Relaxed point defects in NbMo3Si4Co4 (C2)

Each is one defect in a periodic cell, named by the atoms that it adds and removes. Nearby atoms may have rearranged, and its site needn't be the most stable one. Unless it was free, the lattice is the bulk crystal's, which may come from another functional.

One Nb vacancy (Co16Mo12Nb3Si16, net moment 15.4 μB), relaxed in r2SCAN:
47
Lattice="6.6289 -6.632 0.0084 -6.6289 -6.632 -0.0084 6.632 0 -6.7053" pbc="T T T"
Nb 6.61 -4.944 -6.704
Co 6.674 -11.657 -6.649
Si 4.269 -10.875 -5.897
Co 5.782 -9.108 -5.885
Si 0.889 -7.476 -5.882
Si 7.504 -7.509 -5.851
Co 9.081 -5.761 -5.874
Co 5.753 -2.449 -5.878
Si 4.112 -4.268 -5.825
Mo 1.685 -9.927 -5
Mo -1.637 -6.607 -5.015
Mo 4.996 -6.624 -4.975
Mo 1.695 -3.315 -4.997
Si 0.965 -5.684 -4.293
Co 5.804 -10.797 -4.215
Si 4.19 -9.065 -4.204
Co 9.092 -7.479 -4.177
Co 2.447 -7.44 -4.229
Si 7.532 -5.727 -4.18
Co 5.792 -4.161 -4.184
Si 4.222 -2.417 -4.182
Mo 0.013 -8.273 -3.363
Mo 6.616 -8.274 -3.356
Mo 3.318 -4.975 -3.373
Mo 3.32 -11.584 -3.349
Co 0.845 -10.81 -2.481
Si 2.424 -9.082 -2.508
Co -2.463 -7.476 -2.524
Co 4.153 -7.487 -2.535
Si -0.884 -5.739 -2.544
Si 5.735 -5.721 -2.498
Co 0.846 -4.171 -2.507
Si 2.422 -2.434 -2.535
Mo 4.95 -9.937 -1.723
Mo 1.633 -6.62 -1.735
Mo 8.26 -6.635 -1.726
Mo 4.953 -3.302 -1.686
Si -0.869 -7.49 -0.858
Si 5.751 -7.517 -0.855
Co 0.829 -9.132 -0.821
Co -2.509 -5.755 -0.825
Co 4.211 -5.772 -0.841
Si 2.459 -4.209 -0.845
Co 0.869 -2.443 -0.842
Si 2.301 -10.971 -0.699
Nb -3.31 -8.266 -0.014
Nb 3.307 -8.276 -0.006

One Mo vacancy (Co16Mo11Nb4Si16, net moment 14.4 μB), relaxed in r2SCAN:
47
Lattice="6.6289 -6.632 0.0084 -6.6289 -6.632 -0.0084 6.632 0 -6.7053" pbc="T T T"
Nb 9.943 -8.274 -6.699
Nb 3.335 -8.237 -6.664
Co 5.727 -9.046 -5.871
Co 2.453 -5.789 -5.854
Co 9.057 -5.779 -5.875
Co 5.757 -2.47 -5.865
Si 4.158 -10.818 -5.82
Si 0.845 -7.526 -5.85
Si 7.49 -7.543 -5.831
Si 4.184 -4.257 -5.816
Mo 1.67 -9.939 -4.981
Mo -1.641 -6.619 -5.005
Mo 1.681 -3.304 -4.979
Co 4.958 -6.626 -4.937
Co 5.782 -10.789 -4.193
Co 2.496 -7.476 -4.16
Co 9.098 -7.48 -4.175
Si 0.878 -5.756 -4.176
Si 7.524 -5.742 -4.165
Co 5.765 -4.194 -4.179
Si 4.217 -2.426 -4.174
Si 4.278 -8.904 -4.092
Mo 3.281 -4.958 -3.37
Mo 3.297 -11.599 -3.348
Mo 0.008 -8.285 -3.342
Mo 6.642 -8.287 -3.35
Si 5.654 -5.809 -2.571
Co 0.838 -10.805 -2.501
Si 2.47 -9.015 -2.511
Co -2.463 -7.491 -2.509
Si -0.925 -5.723 -2.528
Co 0.85 -4.16 -2.512
Si 2.421 -2.412 -2.499
Mo 4.916 -9.914 -1.697
Mo 1.603 -6.622 -1.682
Mo 8.265 -6.61 -1.687
Mo 4.952 -3.325 -1.703
Si 5.713 -7.557 -0.915
Si -0.851 -7.535 -0.879
Co 4.182 -5.819 -0.851
Si 2.463 -4.218 -0.856
Si 2.467 -10.851 -0.844
Co 0.876 -9.111 -0.819
Co -2.426 -5.787 -0.804
Co 0.883 -2.473 -0.814
Nb -0.016 -11.583 -0.005
Nb -0.02 -4.954 0

One Co vacancy (Co15Mo12Nb4Si16, net moment 13.5 μB), relaxed in r2SCAN:
47
Lattice="6.6289 -6.632 0.0084 -6.6289 -6.632 -0.0084 6.632 0 -6.7053" pbc="T T T"
Nb 6.634 -11.588 -6.687
Si 4.171 -10.838 -5.855
Co 5.755 -9.095 -5.867
Co 2.438 -5.79 -5.883
Co 9.086 -5.777 -5.871
Co 5.759 -2.462 -5.882
Si 0.853 -7.519 -5.843
Si 7.489 -7.526 -5.849
Si 4.173 -4.217 -5.845
Mo 1.681 -9.941 -5.003
Mo -1.636 -6.627 -4.998
Mo 4.999 -6.622 -4.984
Mo 1.686 -3.301 -4.977
Co 5.806 -10.812 -4.166
Si 4.22 -9.076 -4.17
Co 2.475 -7.486 -4.196
Co 9.092 -7.474 -4.186
Si 7.533 -5.735 -4.179
Co 5.784 -4.171 -4.19
Si 4.211 -2.427 -4.182
Si 0.938 -5.661 -4.109
Mo 3.329 -11.604 -3.35
Mo -0.008 -8.293 -3.361
Mo 6.632 -8.285 -3.368
Mo 3.311 -4.954 -3.364
Si 2.361 -2.482 -2.551
Co 0.86 -10.812 -2.514
Si 2.408 -9.053 -2.525
Co -2.467 -7.495 -2.519
Co 4.169 -7.48 -2.517
Si -0.848 -5.701 -2.514
Si 5.735 -5.737 -2.516
Mo 4.932 -9.94 -1.685
Mo 1.61 -6.612 -1.705
Mo 8.264 -6.641 -1.708
Mo 4.958 -3.308 -1.705
Si 2.454 -10.852 -0.858
Si -0.858 -7.535 -0.865
Si 5.786 -7.54 -0.863
Si 2.395 -4.247 -0.926
Co 0.877 -2.504 -0.852
Co 0.876 -9.103 -0.823
Co -2.44 -5.785 -0.833
Co 4.189 -5.79 -0.825
Nb -3.323 -8.277 -0.011
Nb 3.311 -8.269 -0.004
Nb -0.006 -4.952 -0.004

One Si vacancy (Co16Mo12Nb4Si15, net moment 15.6 μB), relaxed in r2SCAN:
47
Lattice="6.6289 -6.632 0.0084 -6.6289 -6.632 -0.0084 6.632 0 -6.7053" pbc="T T T"
Nb 3.319 -8.274 -6.703
Nb 6.636 -4.962 -6.683
Co 5.762 -9.091 -5.879
Si 0.848 -7.528 -5.861
Co 2.434 -5.784 -5.883
Co 5.751 -2.456 -5.896
Si 4.179 -10.85 -5.848
Si 7.488 -7.519 -5.837
Co 9.058 -5.77 -5.837
Si 4.178 -4.22 -5.845
Mo 1.672 -9.969 -4.991
Mo -1.629 -6.634 -5.017
Mo 4.981 -6.619 -4.98
Mo 1.685 -3.312 -5.014
Co 5.774 -10.807 -4.191
Si 4.22 -9.059 -4.184
Co 2.458 -7.499 -4.197
Co 9.091 -7.483 -4.182
Si 0.908 -5.737 -4.189
Si 4.211 -2.421 -4.187
Co 5.751 -4.184 -4.118
Si 7.375 -5.817 -4.034
Mo 3.281 -11.612 -3.358
Mo 0.006 -8.28 -3.356
Mo 6.63 -8.318 -3.362
Mo 3.363 -4.983 -3.344
Co 0.837 -10.782 -2.507
Si 2.426 -9.062 -2.527
Co -2.451 -7.498 -2.525
Co 4.16 -7.439 -2.525
Si -0.91 -5.73 -2.531
Co 0.86 -4.186 -2.518
Si 2.419 -2.435 -2.527
Mo 4.96 -9.909 -1.702
Mo 1.622 -6.635 -1.71
Mo 8.301 -6.621 -1.693
Mo 4.946 -3.343 -1.715
Si 5.831 -7.407 -0.982
Si 2.464 -10.848 -0.853
Si -0.864 -7.531 -0.864
Co 4.186 -5.762 -0.881
Si 2.444 -4.215 -0.851
Co 0.875 -9.093 -0.832
Co -2.433 -5.775 -0.835
Co 0.868 -2.464 -0.834
Nb -0.006 -11.581 -0.024
Nb 3.341 -8.26 -0.001
